Relaxed structures from a DFT study of an O vacancy near the interface of monoclinic HfO2(001) on amorphous SiO2

They can include metastable forms and reference structures, such as a clean host or a free molecule. Learned potentials proposed many of the starting structures, and made any amorphous part.

A periodic cell (Hf50O177Si39, charge +1, net moment 1 μB), relaxed in r2SCAN:
266
Lattice="11.4649 0 0 0.1224 11.5557 0 0 0 26.6217" pbc="T T T"
O 0.534 4.088 0.024
O 10.485 1.842 0.095
O 1.161 6.701 0.14
O 7.918 8.832 0.108
O 3.421 11.299 0.062
O 6.115 4.129 0.28
O 2.874 8.556 0.324
O 2.769 2.272 0.488
O 9.652 5.297 0.547
O 0.577 9.323 0.507
O 7.451 0.24 0.617
Hf 5.687 11.387 0.634
O 5.463 6.966 0.695
Hf 3.564 6.622 0.8
Hf 9.973 9.017 0.971
Hf 0.77 2.268 1.199
Hf 7.726 4.487 1.21
Hf 9.123 0.787 1.394
Hf 4.719 3.128 1.369
Hf 0.129 5.608 1.568
Hf 2.368 10.182 1.558
O 3.586 4.824 1.698
Hf 6.787 7.977 1.653
O 1.166 0.338 1.769
O 8.297 2.69 1.782
O 5.8 9.712 1.861
O 10.652 7.378 2.015
O 5.449 1.404 2.35
O 10.135 10.687 2.406
O 0.909 3.818 2.518
O 7.724 6.162 2.45
O 10.82 1.765 2.733
O 1.79 6.363 2.744
O 8.585 8.667 2.704
O 6.283 4.006 2.801
O 3.821 10.928 2.805
O 3.531 2.843 3.226
O 10.346 5.143 3.236
O 8.148 0.563 3.276
O 1.276 9.712 3.264
O 5.804 7.563 3.441
Hf 0.2 0.021 3.667
Hf 7.147 2.296 3.682
Hf 2.616 4.619 3.676
Hf 9.463 6.973 3.704
Hf 4.879 9.382 3.77
Hf 3.969 1.054 4.04
Hf 8.681 10.304 4.094
Hf 10.853 3.37 4.153
Hf 6.306 5.675 4.16
Hf 1.686 7.92 4.18
O 1.933 0.774 4.404
O 6.66 10.038 4.443
O 8.849 3.05 4.49
O 4.312 5.371 4.455
O 11.19 7.539 4.591
O 5.868 1.324 5.026
O 3.602 8.266 5.047
O 10.558 10.546 5.044
O 1.309 3.635 5.078
O 8.209 5.933 5.102
O 11.144 1.468 5.325
O 6.595 3.793 5.374
O 2.045 6.074 5.393
O 8.93 8.396 5.362
O 4.391 10.733 5.361
O 3.591 2.042 5.898
O 8.284 11.299 5.915
O 10.492 4.378 5.959
O 5.938 6.613 6.014
O 1.337 8.954 5.953
Hf 1.585 1.74 6.289
Hf 6.286 10.971 6.317
Hf 8.472 4.056 6.353
Hf 3.916 6.347 6.361
Hf 10.812 8.618 6.376
Hf 9.901 0.421 6.721
Hf 5.316 2.754 6.717
Hf 3.096 9.661 6.732
Hf 0.763 5.061 6.796
Hf 7.682 7.343 6.789
O 2.131 11.444 7.029
O 8.963 2.237 7.122
O 4.364 4.542 7.125
O 6.712 9.128 7.088
O 11.309 6.855 7.24
O 10.872 10.275 7.65
O 6.208 1.05 7.651
O 1.649 3.351 7.699
O 4 7.961 7.708
O 8.569 5.652 7.762
O 0.097 1.289 7.943
O 4.776 10.521 7.93
O 7.01 3.625 7.989
O 2.442 5.918 8.028
O 9.339 8.192 8.026
O 8.817 0.081 8.516
O 4.277 2.436 8.531
O 2.022 9.308 8.508
O 11.152 4.706 8.622
O 6.651 7.029 8.662
Hf 7.908 1.877 8.912
Hf 5.657 8.81 8.94
Hf 1.086 11.114 8.886
Hf 3.318 4.212 8.98
Hf 10.225 6.513 9.081
Hf 4.696 0.601 9.29
Hf 0.157 2.892 9.38
Hf 7.095 5.207 9.445
Hf 9.375 9.83 9.37
Hf 2.486 7.556 9.454
O 2.701 0.26 9.66
O 7.383 9.528 9.718
O 9.634 2.439 9.863
O 5.091 4.887 9.854
O 0.527 7.097 9.921
O 6.589 0.839 10.247
O 11.262 10.127 10.204
O 2.025 3.175 10.296
O 8.966 5.379 10.403
O 4.423 7.733 10.364
O 0.456 0.991 10.546
O 7.33 3.293 10.535
O 5.131 10.231 10.509
O 2.829 5.603 10.633
O 9.688 7.922 10.72
O 4.314 1.616 11.068
O 2.11 8.834 11.106
O 8.966 10.951 11.133
O 11.253 3.861 11.26
Hf 2.309 1.209 11.537
O 6.713 6.112 11.51
Hf 9.214 3.62 11.603
Hf 4.706 5.91 11.636
Hf 7.056 10.454 11.606
Hf 0.117 8.246 11.719
Hf 6.129 2.188 11.799
Hf 10.752 11.53 11.841
Hf 3.855 9.463 11.9
Hf 1.554 4.589 12.041
O 3.024 11.139 12.344
Hf 8.415 7.024 12.385
O 7.525 8.752 12.367
O 5.006 3.848 12.486
O 1.469 6.874 12.577
O 10.993 9.826 12.714
O 9.639 1.653 12.79
O 2.539 2.885 12.846
O 7.213 0.66 12.876
O 7.606 3.065 13.049
O 4.019 7.696 12.984
O 0.697 0.653 13.147
O 9.358 4.923 13.104
O 5.459 10.5 13.082
O 10.489 7.058 13.158
O 3.29 5.383 13.274
Si 3.997 3.092 13.548
O 4.776 1.583 13.603
Si 8.251 1.698 13.65
Si 2.726 6.879 13.594
O 0.48 4.773 13.661
Si 10.593 5.579 13.951
Si 5.037 0.035 14.247
O 1.607 9.823 14.261
O 8.103 6.929 14.36
Si 0.845 11.293 14.475
O 3.886 3.505 15.059
O 2.322 7.406 15.071
O 3.938 11.002 15.083
O 10.805 11.031 15.072
O 8.213 1.668 15.27
O 6.146 0.243 15.389
Si 1.609 8.793 15.532
O 8.953 9.137 15.547
O 10.431 5.404 15.553
O 1.549 0.423 15.709
Si 8.244 7.675 15.769
O 11.517 8.617 15.909
Si 10.359 9.768 16.006
Si 6.9 1.382 16.237
Si 2.914 11.116 16.314
O 6.012 2.74 16.421
O 6.774 7.831 16.397
Si 4.618 3.587 16.485
O 2.423 9.6 16.693
O 4.785 5.168 16.754
O 9.065 6.933 16.986
Si 10.286 5.881 17.093
O 3.555 2.976 17.525
O 10.28 10.277 17.521
O 3.448 0.318 17.568
O 0.189 6.592 17.591
O 7.224 0.78 17.701
O 4.596 7.716 17.669
Si 6.114 8.309 17.775
O 6.369 9.893 17.844
Si 4.232 6.15 17.925
O 2.655 5.996 18.141
O 10.037 4.717 18.239
Si 3.113 1.69 18.378
O 1.538 1.702 18.702
Si 7.066 11.071 18.707
Si 1.24 6.378 18.795
Si 10.102 10.568 19.087
O 5.035 5.644 19.236
O 6.707 7.685 19.168
O 10.781 0.363 19.448
O 8.501 10.685 19.372
O 4.023 1.728 19.696
Si 10.744 4.388 19.696
O 0.692 5.181 19.734
O 1.375 7.719 19.671
Si 0.413 1.47 19.849
O 5.966 11.349 19.857
O 11.038 2.833 19.976
Si 6.199 6.42 20.035
O 10.782 9.38 19.968
O 7.437 5.442 20.329
Si 0.771 8.923 20.534
O 1.851 10.141 20.482
Si 4.862 0.769 20.678
O 9.846 4.863 20.964
O 1.214 1.025 21.213
O 5.906 1.675 21.504
O 5.514 6.807 21.468
O 3.717 0.003 21.57
Si 8.37 4.993 21.569
Si 2.232 11.266 21.599
O 5.274 4.16 21.941
O 0.625 8.492 22.101
O 7.797 3.566 22.157
Si 6.295 2.97 22.354
Si 5.058 5.662 22.512
O 8.305 6.147 22.735
O 3.538 5.755 22.996
O 1.757 10.654 23.052
Si 0.826 9.358 23.45
O 5.972 5.791 23.849
O 6.068 2.46 23.891
Si 7.37 6.553 24.009
O 10.848 9.791 24.022
O 10.107 0.68 24.325
O 1.663 4.677 24.296
O 7.096 8.119 24.263
O 11.205 2.976 24.4
Si 3.191 5.116 24.442
O 8.309 10.349 24.478
O 3.523 1.39 24.557
O 10.669 5.492 24.748
O 1.476 8.478 24.656
Si 9.823 10.738 24.808
Si 4.799 2.396 24.861
O 4.097 3.843 24.88
Si 0.301 4.354 25.034
Si 11.07 1.602 25.188
Si 7.275 9.38 25.272
O 8.104 5.988 25.358
O 1.107 1.059 25.647
O 3.452 6.2 25.572
O 5.946 10.184 25.677
Si 9.661 6.2 25.786
Si 2.739 1.073 25.942
O 10.113 7.712 26.012
Si 1.393 8.218 26.241
O 5.203 1.795 26.34
O 9.957 10.768 26.434

A periodic cell (Hf50O177Si39, charge +2), relaxed in r2SCAN:
266
Lattice="11.4649 0 0 0.1224 11.5557 0 0 0 26.6217" pbc="T T T"
O 0.528 4.108 -0.003
O 3.39 11.311 0.022
O 10.469 1.86 0.085
O 1.181 6.692 0.131
O 7.919 8.833 0.099
O 6.088 4.118 0.277
O 2.751 2.276 0.469
O 2.884 8.502 0.536
O 0.584 9.343 0.49
O 7.449 0.249 0.605
O 9.649 5.302 0.555
O 5.481 6.962 0.612
Hf 5.697 11.384 0.594
Hf 3.601 6.533 0.683
Hf 9.963 9.017 0.969
Hf 0.749 2.321 1.172
Hf 7.706 4.479 1.196
Hf 9.124 0.788 1.389
Hf 4.704 3.094 1.364
Hf 2.293 10.294 1.508
Hf 0.121 5.635 1.564
Hf 6.779 7.967 1.617
O 1.113 0.376 1.745
O 3.579 4.804 1.672
O 8.287 2.688 1.775
O 5.804 9.71 1.856
O 10.676 7.406 2.045
O 5.4 1.352 2.334
O 7.697 6.159 2.442
O 10.149 10.685 2.418
O 0.895 3.855 2.5
O 10.82 1.781 2.735
O 1.823 6.398 2.746
O 8.568 8.664 2.693
O 6.269 3.982 2.794
O 3.779 10.817 2.802
O 3.507 2.827 3.209
O 10.33 5.154 3.229
O 1.337 9.661 3.224
O 8.141 0.553 3.263
O 5.718 7.541 3.365
Hf 0.177 0.035 3.684
Hf 7.153 2.292 3.687
Hf 2.607 4.619 3.668
Hf 9.426 6.969 3.705
Hf 4.958 9.399 3.786
Hf 3.956 1.037 4.033
Hf 8.7 10.303 4.099
Hf 10.841 3.386 4.154
Hf 6.286 5.661 4.152
Hf 1.581 7.889 4.227
O 1.929 0.748 4.387
O 8.841 3.045 4.494
O 4.3 5.346 4.452
O 6.685 10.02 4.466
O 11.137 7.492 4.648
O 3.549 8.297 4.92
O 5.862 1.325 5.011
O 10.571 10.534 5.044
O 1.3 3.632 5.059
O 8.186 5.935 5.093
O 11.142 1.462 5.316
O 6.588 3.803 5.37
O 2.031 6.071 5.396
O 8.909 8.406 5.361
O 4.415 10.738 5.36
O 3.585 2.04 5.871
O 8.291 11.314 5.902
O 10.482 4.385 5.956
O 5.915 6.653 5.966
O 1.305 8.941 5.975
Hf 1.579 1.746 6.289
Hf 6.292 10.986 6.342
Hf 8.461 4.06 6.365
Hf 3.904 6.341 6.353
Hf 10.771 8.616 6.418
Hf 9.894 0.431 6.742
Hf 5.304 2.76 6.715
Hf 3.08 9.67 6.709
Hf 0.746 5.064 6.815
Hf 7.658 7.346 6.795
O 2.124 11.447 7.017
O 8.965 2.246 7.13
O 4.368 4.554 7.123
O 6.715 9.143 7.093
O 11.307 6.861 7.267
O 6.204 1.062 7.647
O 3.995 7.977 7.647
O 1.641 3.352 7.688
O 10.858 10.277 7.66
O 8.557 5.658 7.757
O 0.095 1.288 7.941
O 4.766 10.529 7.925
O 7.001 3.627 7.987
O 2.44 5.92 8.027
O 9.321 8.192 8.032
O 8.798 0.083 8.514
O 4.259 2.438 8.512
O 2.03 9.317 8.501
O 11.142 4.704 8.624
O 6.62 7.024 8.64
Hf 7.9 1.885 8.926
Hf 5.64 8.819 8.939
Hf 1.083 11.114 8.896
Hf 3.312 4.219 8.988
Hf 10.215 6.515 9.102
Hf 4.682 0.609 9.296
Hf 0.148 2.891 9.393
Hf 9.362 9.833 9.39
Hf 7.084 5.212 9.456
Hf 2.468 7.562 9.459
O 2.691 0.268 9.658
O 7.369 9.521 9.724
O 9.627 2.436 9.869
O 5.083 4.88 9.856
O 0.52 7.089 9.937
O 6.579 0.846 10.246
O 11.257 10.134 10.208
O 2.019 3.182 10.291
O 4.408 7.739 10.337
O 8.96 5.379 10.402
O 7.324 3.299 10.538
O 5.12 10.239 10.507
O 0.45 0.996 10.551
O 2.825 5.609 10.637
O 9.682 7.93 10.721
O 4.303 1.63 11.061
O 2.101 8.836 11.104
O 8.957 10.955 11.134
O 11.247 3.861 11.262
Hf 2.3 1.217 11.546
O 6.706 6.121 11.5
Hf 9.208 3.621 11.616
Hf 4.698 5.905 11.645
Hf 7.045 10.457 11.615
Hf 0.111 8.248 11.737
Hf 6.12 2.191 11.807
Hf 3.849 9.469 11.901
Hf 10.746 11.535 11.853
Hf 1.547 4.597 12.052
O 3.015 11.142 12.336
Hf 8.408 7.03 12.403
O 7.52 8.758 12.376
O 5.001 3.854 12.491
O 1.47 6.879 12.591
O 10.977 9.828 12.72
O 9.631 1.659 12.791
O 2.534 2.892 12.847
O 7.208 0.664 12.876
O 4.025 7.686 12.964
O 7.599 3.067 13.051
O 9.354 4.923 13.114
O 5.451 10.508 13.08
O 0.69 0.651 13.155
O 10.485 7.056 13.155
O 3.287 5.381 13.281
O 4.771 1.587 13.595
Si 3.991 3.098 13.557
Si 2.733 6.881 13.601
Si 8.245 1.701 13.656
O 0.471 4.773 13.663
Si 10.588 5.582 13.964
Si 5.036 0.042 14.252
O 1.611 9.828 14.261
O 8.116 6.933 14.37
Si 0.848 11.296 14.49
O 3.879 3.492 15.071
O 2.351 7.418 15.076
O 3.937 11.003 15.082
O 10.816 11.023 15.098
O 8.215 1.673 15.273
O 6.144 0.257 15.39
Si 1.622 8.799 15.536
O 10.446 5.417 15.567
O 8.966 9.134 15.572
O 1.559 0.435 15.711
Si 8.255 7.672 15.787
O 11.531 8.6 15.9
Si 10.379 9.753 16.029
Si 6.903 1.391 16.246
Si 2.922 11.128 16.321
O 6.018 2.753 16.425
O 6.777 7.822 16.393
Si 4.623 3.598 16.493
O 4.776 5.185 16.736
O 2.426 9.613 16.698
O 9.069 6.925 17.003
Si 10.299 5.884 17.113
O 3.574 2.994 17.549
O 3.468 0.333 17.564
O 0.195 6.604 17.621
O 10.328 10.231 17.556
O 7.235 0.784 17.704
O 4.611 7.728 17.683
Si 6.133 8.31 17.776
O 6.406 9.89 17.837
Si 4.244 6.16 17.925
O 2.67 6.018 18.161
O 10.057 4.711 18.25
Si 3.139 1.697 18.391
O 1.566 1.704 18.722
Si 7.093 11.068 18.707
Si 1.252 6.382 18.82
Si 10.133 10.555 19.115
O 5.07 5.633 19.216
O 6.74 7.679 19.16
O 8.53 10.69 19.376
O 10.817 0.351 19.457
O 4.058 1.722 19.704
Si 10.768 4.379 19.704
O 0.718 5.165 19.742
O 1.376 7.708 19.721
Si 0.439 1.466 19.863
O 5.987 11.328 19.857
O 11.054 2.824 19.991
Si 6.233 6.409 20.015
O 10.799 9.385 20.035
O 7.466 5.429 20.326
O 1.877 10.131 20.521
Si 0.791 8.918 20.586
Si 4.893 0.753 20.68
O 9.876 4.861 20.977
O 1.239 1.024 21.231
O 5.541 6.794 21.449
O 5.948 1.644 21.512
O 3.749 0.002 21.583
Si 8.394 4.978 21.568
Si 2.264 11.271 21.617
O 5.312 4.137 21.911
O 7.831 3.548 22.158
O 0.676 8.497 22.167
Si 6.329 2.952 22.342
Si 5.074 5.637 22.469
O 8.309 6.122 22.747
O 3.534 5.699 22.908
O 1.805 10.678 23.088
Si 0.9 9.375 23.502
O 5.952 5.779 23.834
O 6.078 2.469 23.889
Si 7.357 6.528 24.002
O 10.924 9.787 24.104
O 10.093 0.672 24.324
O 1.641 4.663 24.25
O 7.093 8.097 24.258
O 11.159 2.992 24.385
Si 3.174 5.093 24.357
O 3.515 1.404 24.527
O 8.346 10.31 24.468
O 10.657 5.513 24.74
O 1.594 8.529 24.724
Si 4.797 2.402 24.837
Si 9.847 10.727 24.82
O 4.08 3.845 24.864
Si 0.282 4.365 25.003
Si 11.044 1.617 25.171
Si 7.287 9.362 25.248
O 8.085 5.975 25.37
O 3.432 6.222 25.455
O 1.088 1.088 25.624
O 5.959 10.176 25.651
Si 9.644 6.197 25.787
Si 2.719 1.097 25.901
O 10.106 7.702 26.039
O 5.187 1.785 26.321
Si 1.437 8.219 26.294
O 9.95 10.779 26.454

A periodic cell (Hf50O177Si39), relaxed in r2SCAN:
266
Lattice="11.4649 0 0 0.1224 11.5557 0 0 0 26.6217" pbc="T T T"
O 0.531 4.082 0.05
O 10.491 1.837 0.103
O 7.924 8.836 0.114
O 3.453 11.304 0.085
O 1.141 6.715 0.166
O 2.871 8.599 0.2
O 6.139 4.145 0.291
O 2.776 2.282 0.51
O 9.65 5.299 0.545
O 0.575 9.311 0.513
O 7.446 0.253 0.618
Hf 5.67 11.395 0.672
O 5.45 6.972 0.763
Hf 3.537 6.729 0.955
Hf 9.985 9.019 0.977
Hf 0.777 2.238 1.225
Hf 7.742 4.496 1.231
Hf 9.115 0.792 1.398
Hf 4.725 3.166 1.381
Hf 0.133 5.593 1.578
Hf 2.404 10.097 1.583
O 3.601 4.854 1.74
Hf 6.798 7.985 1.675
O 1.194 0.336 1.8
O 8.301 2.696 1.799
O 5.832 9.726 1.876
O 10.636 7.362 2.002
O 5.472 1.438 2.363
O 10.122 10.694 2.397
O 0.917 3.795 2.541
O 7.739 6.168 2.464
O 10.806 1.763 2.74
O 8.6 8.67 2.718
O 6.291 4.023 2.816
O 1.761 6.326 2.761
O 3.851 10.973 2.784
O 3.541 2.848 3.241
O 10.345 5.133 3.242
O 8.144 0.57 3.285
O 1.218 9.727 3.266
O 5.852 7.579 3.485
Hf 0.212 0.015 3.655
Hf 7.142 2.3 3.685
Hf 2.622 4.616 3.691
Hf 9.488 6.979 3.71
Hf 4.82 9.359 3.744
Hf 3.974 1.053 4.038
Hf 1.766 7.947 4.121
Hf 8.666 10.307 4.093
Hf 10.858 3.361 4.156
Hf 6.318 5.689 4.169
O 1.938 0.775 4.423
O 6.654 10.051 4.444
O 8.852 3.051 4.5
O 4.323 5.381 4.469
O 11.214 7.565 4.562
O 5.866 1.322 5.036
O 10.546 10.555 5.048
O 1.311 3.632 5.096
O 8.22 5.933 5.116
O 3.634 8.244 5.101
O 11.147 1.473 5.337
O 6.598 3.787 5.385
O 2.056 6.069 5.399
O 8.94 8.393 5.372
O 4.371 10.725 5.353
O 3.594 2.044 5.914
O 1.361 8.979 5.923
O 8.28 11.303 5.928
O 10.497 4.381 5.966
O 5.951 6.597 6.045
Hf 1.589 1.738 6.289
Hf 8.477 4.057 6.349
Hf 10.846 8.622 6.34
Hf 6.282 10.962 6.294
Hf 3.922 6.35 6.365
Hf 9.905 0.416 6.709
Hf 5.319 2.75 6.717
Hf 3.102 9.656 6.735
Hf 0.773 5.065 6.785
Hf 7.698 7.346 6.787
O 2.141 11.447 7.046
O 8.967 2.237 7.128
O 4.364 4.536 7.136
O 6.713 9.123 7.093
O 11.316 6.858 7.232
O 10.881 10.276 7.646
O 6.211 1.049 7.657
O 1.653 3.355 7.712
O 4.003 7.959 7.739
O 8.576 5.653 7.772
O 4.78 10.521 7.932
O 0.101 1.291 7.951
O 7.015 3.628 7.996
O 2.444 5.921 8.035
O 9.349 8.194 8.031
O 8.826 0.082 8.521
O 4.281 2.434 8.545
O 2.012 9.301 8.508
O 11.156 4.709 8.627
O 6.663 7.033 8.681
Hf 7.912 1.873 8.905
Hf 5.664 8.809 8.937
Hf 1.088 11.113 8.88
Hf 3.32 4.21 8.976
Hf 10.231 6.516 9.07
Hf 4.704 0.597 9.284
Hf 0.161 2.894 9.374
Hf 7.101 5.207 9.438
Hf 2.492 7.556 9.449
Hf 9.381 9.831 9.356
O 2.707 0.25 9.671
O 7.39 9.533 9.721
O 9.637 2.44 9.869
O 5.094 4.891 9.859
O 0.529 7.104 9.919
O 11.261 10.123 10.206
O 6.592 0.836 10.251
O 2.026 3.172 10.304
O 8.965 5.382 10.409
O 4.426 7.731 10.38
O 0.459 0.989 10.547
O 7.332 3.292 10.537
O 5.136 10.229 10.512
O 2.827 5.599 10.635
O 9.689 7.918 10.728
O 4.319 1.611 11.076
O 2.111 8.843 11.107
O 8.968 10.953 11.136
O 11.255 3.865 11.265
Hf 2.313 1.205 11.532
O 6.714 6.114 11.523
Hf 9.216 3.625 11.596
Hf 4.708 5.916 11.63
Hf 7.06 10.454 11.602
Hf 0.116 8.252 11.711
Hf 6.132 2.19 11.795
Hf 10.752 11.532 11.834
Hf 3.853 9.466 11.899
Hf 1.557 4.587 12.036
Hf 8.417 7.025 12.377
O 7.529 8.753 12.371
O 3.028 11.142 12.361
O 5.007 3.846 12.489
O 1.466 6.88 12.571
O 11 9.833 12.716
O 9.64 1.652 12.797
O 2.539 2.884 12.85
O 7.211 0.663 12.88
O 4.011 7.713 13.001
O 0.697 0.657 13.147
O 7.607 3.069 13.052
O 9.36 4.927 13.104
O 5.463 10.498 13.086
O 10.489 7.066 13.169
O 3.291 5.393 13.272
Si 3.998 3.09 13.545
O 4.775 1.583 13.615
Si 8.25 1.701 13.648
Si 2.719 6.885 13.591
O 0.486 4.781 13.665
Si 10.595 5.583 13.946
Si 5.034 0.032 14.245
O 1.6 9.822 14.265
O 8.088 6.931 14.361
Si 0.838 11.292 14.467
O 3.886 3.517 15.055
O 2.3 7.401 15.071
O 3.937 11 15.089
O 10.796 11.037 15.064
O 8.205 1.671 15.273
O 6.141 0.236 15.392
O 10.421 5.399 15.55
Si 1.597 8.791 15.533
O 8.942 9.141 15.544
O 1.54 0.417 15.708
Si 8.231 7.679 15.765
O 11.506 8.63 15.922
Si 10.345 9.779 15.999
Si 6.893 1.379 16.235
Si 2.906 11.11 16.312
O 5.999 2.734 16.427
O 6.767 7.845 16.41
Si 4.607 3.582 16.485
O 2.418 9.594 16.693
O 4.783 5.159 16.775
O 9.052 6.934 16.982
Si 10.27 5.88 17.084
O 3.532 2.968 17.513
O 10.25 10.309 17.507
O 3.43 0.312 17.572
O 0.173 6.591 17.583
O 7.215 0.781 17.702
O 4.577 7.713 17.66
Si 6.09 8.316 17.782
Si 4.214 6.149 17.93
O 6.331 9.903 17.858
O 2.635 5.987 18.13
O 10.021 4.717 18.232
Si 3.088 1.686 18.372
O 1.512 1.699 18.694
Si 7.042 11.079 18.713
Si 1.223 6.38 18.786
Si 10.078 10.578 19.077
O 6.666 7.701 19.184
O 4.996 5.662 19.258
O 8.478 10.681 19.373
O 10.751 0.372 19.453
O 1.37 7.729 19.646
O 3.992 1.736 19.694
Si 10.721 4.396 19.693
O 0.667 5.194 19.734
Si 0.392 1.474 19.848
O 10.768 9.38 19.932
O 5.954 11.377 19.868
O 11.025 2.842 19.973
Si 6.159 6.439 20.059
O 7.404 5.466 20.335
Si 0.754 8.928 20.51
O 1.832 10.15 20.463
Si 4.836 0.79 20.686
O 9.812 4.865 20.952
O 1.193 1.026 21.208
O 5.864 1.714 21.507
O 5.479 6.828 21.491
O 3.693 0.009 21.566
Si 8.342 5.016 21.573
Si 2.209 11.264 21.596
O 5.225 4.194 21.97
O 0.591 8.49 22.068
O 7.756 3.596 22.159
Si 6.252 3.004 22.372
Si 5.036 5.696 22.561
O 8.304 6.181 22.724
O 1.729 10.637 23.036
O 3.542 5.828 23.098
Si 0.78 9.347 23.428
O 6.047 2.482 23.901
O 5.996 5.804 23.861
Si 7.384 6.583 24.016
O 10.801 9.8 23.973
O 10.124 0.69 24.328
O 7.1 8.146 24.267
O 11.25 2.97 24.413
O 1.688 4.705 24.351
O 8.288 10.383 24.488
O 3.518 1.421 24.584
Si 3.205 5.177 24.552
O 1.398 8.441 24.62
O 10.678 5.479 24.756
Si 9.811 10.752 24.804
Si 4.792 2.426 24.896
O 4.113 3.883 24.931
Si 0.321 4.355 25.062
Si 11.091 1.598 25.206
O 8.122 6.005 25.348
Si 7.27 9.402 25.294
O 1.119 1.042 25.674
O 3.444 6.232 25.7
O 5.939 10.196 25.701
Si 9.675 6.207 25.789
Si 2.754 1.072 25.977
O 10.119 7.722 25.999
Si 1.378 8.216 26.217
O 5.209 1.818 26.361
O 9.964 10.765 26.424
